Relaxed structures from a DFT study of As on N's site next to a vacancy of N in GaN (P63mc)

They can include metastable forms, forms that only their symmetry keeps from distorting, and reference structures, such as a clean host or a free molecule. Many lattices were held, and may come from another functional. Learned potentials proposed many of the starting structures, and made any amorphous part.

A supercell with the defect (1 As, 78 Ga and 76 N atoms, charge -1), relaxed in r2SCAN:
155
Lattice="11.1438 -2.7574 5.1846 -1.592 -8.2721 10.3692 6.3679 -5.5148 -10.3692" pbc="T T T"
N 7.954 -6.411 -8.442
Ga 6.379 -7.322 -7.761
N 4.76 -4.604 -5.859
N 6.423 -7.304 -5.807
N 9.498 -7.315 -5.804
N 12.694 -7.337 -5.797
Ga 9.536 -9.163 -5.164
Ga 6.394 -9.149 -5.173
Ga 4.829 -6.427 -5.148
Ga 11.085 -6.426 -5.14
Ga 7.961 -6.243 -5.141
N 6.31 -3.609 -3.367
N 6.362 -9.26 -3.238
N 9.568 -9.265 -3.229
N 12.736 -9.189 -3.223
N 15.918 -9.195 -3.241
N 4.931 -6.468 -3.189
N 10.985 -6.467 -3.185
Ga 7.961 -4.712 -3.213
N 3.197 -3.698 -3.237
Ga 4.773 -10.124 -2.602
Ga 7.962 -10.146 -2.602
Ga 11.158 -10.128 -2.588
Ga 14.332 -10.099 -2.577
Ga 15.876 -7.359 -2.617
Ga 12.644 -7.349 -2.584
Ga 4.825 -4.605 -2.607
Ga 6.643 -7.437 -2.515
Ga 9.28 -7.443 -2.51
As 7.961 -4.691 -0.88
N 4.743 -10.144 -0.654
N 6.353 -12.868 -0.649
N 11.194 -10.153 -0.634
N 7.966 -10.125 -0.642
N 14.365 -10.098 -0.62
N 6.31 -7.459 -0.557
N 9.612 -7.467 -0.552
N 3.185 -7.352 -0.637
N 12.735 -7.358 -0.633
N 4.688 -4.594 -0.642
N 11.233 -4.601 -0.646
N 3.17 -1.837 -0.647
Ga 4.737 -11.965 -0.028
Ga 7.961 -11.952 -0.029
Ga 11.168 -11.976 -0.003
Ga 14.343 -11.942 0.002
Ga 6.336 -9.272 0.011
Ga 9.601 -9.279 0.025
Ga 12.761 -9.194 0.01
Ga 4.779 -6.437 0.01
Ga 11.142 -6.444 0.01
Ga 14.329 -6.441 -0.007
Ga 3.13 -3.672 0.007
Ga 1.582 -0.917 -0.014
Ga 7.962 -6.722 0.134
Ga 6.187 -3.585 0.051
N 9.533 -14.706 1.948
N 11.157 -11.959 1.947
N 4.72 -11.936 1.909
N 7.983 -11.932 1.909
N 3.164 -9.182 1.939
N 14.335 -11.949 1.954
N 6.363 -9.21 1.957
N 9.588 -9.215 1.974
N 12.787 -9.204 1.965
N 1.585 -6.427 1.954
N 4.767 -6.425 1.972
N 11.153 -6.441 1.97
N 3.168 -3.659 1.963
N 6.335 -3.659 1.99
N 9.573 -3.678 1.98
N 7.96 -6.49 2.05
Ga 6.354 -12.819 2.489
Ga 9.556 -12.869 2.572
Ga 12.744 -12.87 2.591
Ga 4.755 -10.102 2.566
Ga 7.971 -10.101 2.575
Ga 11.184 -10.127 2.603
Ga 14.416 -10.106 2.595
Ga 6.338 -7.375 2.624
Ga 9.581 -7.378 2.628
Ga 12.751 -7.361 2.595
Ga 3.171 -7.348 2.593
Ga 1.583 -4.588 2.603
Ga 4.748 -4.591 2.619
Ga 7.951 -4.605 2.562
Ga 11.161 -4.609 2.606
Ga 3.156 -1.815 2.61
Ga 6.344 -1.82 2.621
N 6.366 -12.706 4.377
N 14.289 -15.637 4.544
N 9.563 -12.874 4.516
N 12.73 -12.871 4.541
N 1.628 -10.114 4.538
N 4.77 -10.044 4.501
N 7.979 -10.04 4.511
N 12.703 -7.355 4.549
N 3.179 -7.335 4.544
N 1.594 -4.584 4.547
N 7.943 -4.59 4.53
N 11.15 -10.115 4.553
N 6.353 -7.34 4.568
N 9.557 -7.34 4.573
N 4.759 -4.579 4.563
N 11.136 -4.593 4.551
Ga 4.735 -11.885 5.069
Ga 7.995 -11.883 5.073
Ga 12.705 -14.705 5.191
Ga 11.139 -11.955 5.187
Ga 14.32 -11.948 5.174
Ga 3.192 -9.17 5.184
Ga 6.371 -9.18 5.18
Ga 9.567 -9.176 5.195
Ga 12.739 -9.193 5.185
Ga 1.594 -6.418 5.185
Ga 4.765 -6.421 5.198
Ga 7.951 -6.424 5.183
Ga 11.137 -6.422 5.204
Ga 6.357 -3.669 5.192
Ga 9.535 -3.686 5.177
N 8.019 -11.878 7.006
N 12.673 -14.71 7.139
N 11.129 -11.961 7.137
N 3.184 -9.187 7.132
N 6.375 -9.19 7.134
N 9.563 -9.167 7.143
N 1.589 -6.466 7.134
N 4.787 -6.452 7.144
N 7.961 -6.42 7.141
N 11.149 -6.406 7.152
Ga 9.502 -12.876 7.761
Ga 12.721 -12.87 7.772
Ga 1.608 -10.128 7.768
Ga 4.782 -10.116 7.759
Ga 7.967 -10.111 7.762
Ga 11.137 -10.116 7.773
Ga -0.005 -7.368 7.766
Ga 3.19 -7.36 7.769
Ga 6.38 -7.36 7.777
Ga 9.558 -7.332 7.778
N 4.737 -10.052 9.722
N 11.157 -10.104 9.729
N 8.01 -10.049 9.724
N 6.393 -7.366 9.731
N 3.186 -7.341 9.719
N 9.581 -7.311 9.728
Ga 8.145 -11.858 10.412
Ga 11.199 -11.948 10.365
Ga 3.152 -9.163 10.365
Ga 6.374 -9.206 10.367
Ga 9.587 -9.142 10.367
N 11.155 -11.964 12.32
N 6.355 -9.2 12.325
N 9.542 -9.211 12.319
Ga 7.946 -10.112 12.968
